Relaxed crystal structures

Fe2Al3Si (P4mm), relaxed in r2SCAN:
{"group": "P4mm", "cell": {"a": 3.012, "c": 8.064}, "sites": [["Fe", "1a", 0, 0, 0], ["Fe", "1b", 0.5, 0.5, 0.4714], ["Al", "1a", 0, 0, 0.3173], ["Al", "1a", 0, 0, 0.6308], ["Al", "1b", 0.5, 0.5, 0.8282], ["Si", "1b", 0.5, 0.5, 0.1378]]}
